Relaxed surfaces of AlSb (F-43m)

Miller indices refer to the conventional cell with roughly a = 6.1 Å. A slab's termination, or an adsorbate's site, needn't be the most stable one. Unless it was free, the lattice is the bulk crystal's, which may come from another functional.

A (331) slab (11 Al and 11 Sb atoms), relaxed in r2SCAN+rVV10 with the first 10 atoms held:
22
Lattice="4.3542 0 0 2.1771 9.4897 0 0 0 28.76" pbc="T T F"
Sb 2.177 2.497 11.378
Al 4.354 0.999 11.731
Sb 4.354 5.993 12.791
Al 2.177 4.495 13.144
Sb 0 0 14.203
Al 4.354 7.991 14.557
Sb 2.177 3.496 15.616
Al 4.354 1.998 15.969
Sb 4.354 6.992 17.029
Al 2.177 5.494 17.382
Sb 2.177 1.637 6.917
Al 4.354 0.606 7.978
Sb 4.354 5.051 8.347
Al 2.177 3.537 8.836
Sb 2.177 8.431 10.038
Al 4.354 6.874 10.227
Sb 4.354 0.878 18.416
Al 4.354 8.878 18.935
Al 4.354 3.139 19.654
Sb 2.177 4.538 19.979
Al 2.177 6.995 20.98
Sb 4.354 8.319 21.569
